Relaxed structures: FrMnBr3

One point defect at a time was put into FrMnBr3: Br vacancy; Fr vacancy; Mn interstitial. The perfect cell has 30 atoms. Its lattice was held, and the atoms relaxed.

FrMnBr3 (P63/mmc), spin-polarized, not the ground state, relaxed in r2SCAN+rVV10:
{"group": "P6_3/mmc", "cell": {"a": 7.64, "c": 6.458}, "sites": [["Br", "6h", 0.1618, 0.3236, 0.25], ["Fr", "2d", "1/3", "2/3", 0.75], ["Mn", "2a", 0, 0, 0]]}

A neutral Br vacancy in FrMnBr3 (P63/mmc), 30-atom cell, spin-polarized, not the ground state, relaxed in r2SCAN:
{"group": "C2", "cell": {"a": 15.221, "b": 13.471, "c": 10.163, "beta": 99.34}, "sites": [["Br", "2a", 0, 0.0766, 0], ["Br", "4c", 0.0765, 0.4787, 0.6539], ["Br", "4c", 0.0803, 0.8367, 0.1587], ["Br", "4c", 0.0858, 0.9999, 0.6713], ["Br", "4c", 0.0859, 0.336, 0.1811], ["Br", "4c", 0.164, 0.7553, 0.8272], ["Br", "4c", 0.1717, 0.5866, 0.33], ["Br", "4c", 0.2413, 0.3363, 0.4931], ["Br", "4c", 0.2477, 0.9933, 0.9926], ["Fr", "2a", 0, 0.5846, 0], ["Fr", "2b", 0, 0.753, 0.5], ["Fr", "4c", 0.17, 0.2466, 0.8492], ["Fr", "4c", 0.1712, 0.0776, 0.3247], ["Mn", "4c", 0.0822, 0.9164, 0.9149], ["Mn", "4c", 0.0946, 0.4348, 0.4057], ["Mn", "4c", 0.2458, 0.9164, 0.75]]}

A neutral Br vacancy in FrMnBr3 (P63/mmc), 30-atom cell, spin-polarized, not the ground state, relaxed in PBEsol:
{"group": "C2", "cell": {"a": 14.92, "b": 13.202, "c": 9.961, "beta": 99.36}, "sites": [["Br", "2a", 0, 0.0781, 0], ["Br", "4c", 0.0769, 0.479, 0.6548], ["Br", "4c", 0.0811, 0.8357, 0.1601], ["Br", "4c", 0.0848, 0.0002, 0.6705], ["Br", "4c", 0.086, 0.3358, 0.1793], ["Br", "4c", 0.1637, 0.7536, 0.8275], ["Br", "4c", 0.1728, 0.5885, 0.3292], ["Br", "4c", 0.2424, 0.3359, 0.4938], ["Br", "4c", 0.248, 0.9937, 0.9944], ["Fr", "2a", 0, 0.5845, 0], ["Fr", "2b", 0, 0.7526, 0.5], ["Fr", "4c", 0.17, 0.2465, 0.8497], ["Fr", "4c", 0.1711, 0.0773, 0.3245], ["Mn", "4c", 0.0818, 0.9162, 0.9153], ["Mn", "4c", 0.0955, 0.4356, 0.4048], ["Mn", "4c", 0.2447, 0.9162, 0.751]]}

A neutral Br vacancy in FrMnBr3 (P63/mmc), 30-atom cell, spin-polarized, not the ground state, relaxed in r2SCAN+rVV10:
{"group": "C2", "cell": {"a": 15.006, "b": 13.233, "c": 10.004, "beta": 99.6}, "sites": [["Br", "2a", 0, 0.0787, 0], ["Br", "4c", 0.0785, 0.4827, 0.6578], ["Br", "4c", 0.0814, 0.8354, 0.1612], ["Br", "4c", 0.0837, 0.3334, 0.1792], ["Br", "4c", 0.0851, 0.0015, 0.668], ["Br", "4c", 0.1645, 0.7529, 0.8272], ["Br", "4c", 0.171, 0.5883, 0.3301], ["Br", "4c", 0.2417, 0.3337, 0.4966], ["Br", "4c", 0.2495, 0.9946, 0.9947], ["Fr", "2a", 0, 0.5839, 0], ["Fr", "2b", 0, 0.7525, 0.5], ["Fr", "4c", 0.1694, 0.247, 0.8469], ["Fr", "4c", 0.1706, 0.0782, 0.3263], ["Mn", "4c", 0.083, 0.9163, 0.9142], ["Mn", "4c", 0.0931, 0.4339, 0.4071], ["Mn", "4c", 0.2477, 0.9163, 0.7486]]}

A neutral Fr vacancy in FrMnBr3 (P63/mmc), 30-atom cell, spin-polarized, not the ground state, relaxed in r2SCAN:
{"group": "R32", "cell": {"a": 13.471, "c": 19.626}, "sites": [["Br", "9d", 0, 0.8249, 0], ["Br", "9e", 0, 0.5071, 0.5], ["Br", "18f", 0.001, 0.8225, 0.6685], ["Br", "18f", 0.002, 0.5117, 0.8325], ["Fr", "6c", 0, 0, 0.1668], ["Fr", "9d", 0, 0.3356, 0], ["Mn", "18f", 0.0002, 0.6676, 0.4171]]}

A neutral Fr vacancy in FrMnBr3 (P63/mmc), 30-atom cell, spin-polarized, not the ground state, relaxed in PBEsol:
{"group": "R32", "cell": {"a": 13.202, "c": 19.24}, "sites": [["Br", "9d", 0, 0.8263, 0], ["Br", "9e", 0, 0.5061, 0.5], ["Br", "18f", 0.001, 0.8241, 0.6681], ["Br", "18f", 0.002, 0.5104, 0.8325], ["Fr", "6c", 0, 0, 0.1668], ["Fr", "9d", 0, 0.3352, 0], ["Mn", "18f", 0.0003, 0.6677, 0.417]]}

A neutral Fr vacancy in FrMnBr3 (P63/mmc), 30-atom cell, spin-polarized, not the ground state, relaxed in r2SCAN+rVV10:
{"group": "R32", "cell": {"a": 13.233, "c": 19.374}, "sites": [["Br", "9d", 0, 0.8275, 0], ["Br", "9e", 0, 0.505, 0.5], ["Br", "18f", 0.0005, 0.5077, 0.8325], ["Br", "18f", 0.0007, 0.826, 0.6684], ["Fr", "6c", 0, 0, 0.1667], ["Fr", "9d", 0, 0.3355, 0], ["Mn", "18f", 0.0006, 0.6684, 0.4169]]}

A neutral Mn interstitial in FrMnBr3 (P63/mmc), 30-atom cell, spin-polarized, not the ground state, relaxed in r2SCAN:
{"group": "P-1", "cell": {"a": 10.163, "b": 10.163, "c": 10.163, "alpha": 83.02, "beta": 83.02, "gamma": 83.02}, "sites": [["Br", "2i", 0.073, 0.7553, 0.9191], ["Br", "2i", 0.0785, 0.9323, 0.2467], ["Br", "2i", 0.0909, 0.2611, 0.4061], ["Br", "2i", 0.2398, 0.0895, 0.9254], ["Br", "2i", 0.2585, 0.5852, 0.4241], ["Br", "2i", 0.2588, 0.4244, 0.0867], ["Br", "2i", 0.4102, 0.1081, 0.2497], ["Br", "2i", 0.4194, 0.2568, 0.5747], ["Br", "2i", 0.4226, 0.572, 0.762], ["Fr", "2i", 0.0814, 0.4128, 0.7469], ["Fr", "2i", 0.2512, 0.9186, 0.5864], ["Fr", "2i", 0.4104, 0.8012, 0.1146], ["Mn", "1a", 0, 0, 0], ["Mn", "1e", 0.5, 0.5, 0], ["Mn", "1h", 0.5, 0.5, 0.5], ["Mn", "2i", 0.1668, 0.1747, 0.1708], ["Mn", "2i", 0.3355, 0.3478, 0.3419]]}

A neutral Mn interstitial in FrMnBr3 (P63/mmc), 30-atom cell, spin-polarized, not the ground state, relaxed in PBEsol:
{"group": "P-1", "cell": {"a": 9.961, "b": 9.961, "c": 9.961, "alpha": 83.01, "beta": 83.01, "gamma": 83.01}, "sites": [["Br", "2i", 0.0754, 0.7538, 0.9189], ["Br", "2i", 0.0781, 0.9264, 0.2498], ["Br", "2i", 0.0883, 0.2607, 0.405], ["Br", "2i", 0.2424, 0.0903, 0.9231], ["Br", "2i", 0.2588, 0.584, 0.4233], ["Br", "2i", 0.2629, 0.4281, 0.0834], ["Br", "2i", 0.4114, 0.1045, 0.2478], ["Br", "2i", 0.42, 0.2561, 0.5745], ["Br", "2i", 0.4214, 0.574, 0.7623], ["Fr", "2i", 0.0807, 0.4118, 0.7465], ["Fr", "2i", 0.2498, 0.9207, 0.5857], ["Fr", "2i", 0.4084, 0.7997, 0.1111], ["Mn", "1a", 0, 0, 0], ["Mn", "1e", 0.5, 0.5, 0], ["Mn", "1h", 0.5, 0.5, 0.5], ["Mn", "2i", 0.1631, 0.1666, 0.1691], ["Mn", "2i", 0.3316, 0.3428, 0.3389]]}

A neutral Mn interstitial in FrMnBr3 (P63/mmc), 30-atom cell, spin-polarized, not the ground state, relaxed in r2SCAN+rVV10:
{"group": "P-1", "cell": {"a": 10.004, "b": 10.004, "c": 10.004, "alpha": 82.81, "beta": 82.81, "gamma": 82.81}, "sites": [["Br", "2i", 0.0775, 0.7579, 0.9093], ["Br", "2i", 0.0814, 0.9225, 0.2472], ["Br", "2i", 0.0859, 0.2565, 0.4256], ["Br", "2i", 0.2388, 0.5806, 0.4255], ["Br", "2i", 0.2501, 0.078, 0.9287], ["Br", "2i", 0.2504, 0.4134, 0.105], ["Br", "2i", 0.4107, 0.0874, 0.2589], ["Br", "2i", 0.4205, 0.5818, 0.7459], ["Br", "2i", 0.4226, 0.2556, 0.5877], ["Fr", "2i", 0.1109, 0.4095, 0.7997], ["Fr", "2i", 0.253, 0.9186, 0.5863], ["Fr", "2i", 0.4147, 0.7485, 0.0813], ["Mn", "1a", 0, 0, 0], ["Mn", "1g", 0, 0.5, 0.5], ["Mn", "1h", 0.5, 0.5, 0.5], ["Mn", "2i", 0.1714, 0.1657, 0.1732], ["Mn", "2i", 0.3437, 0.3338, 0.3459]]}
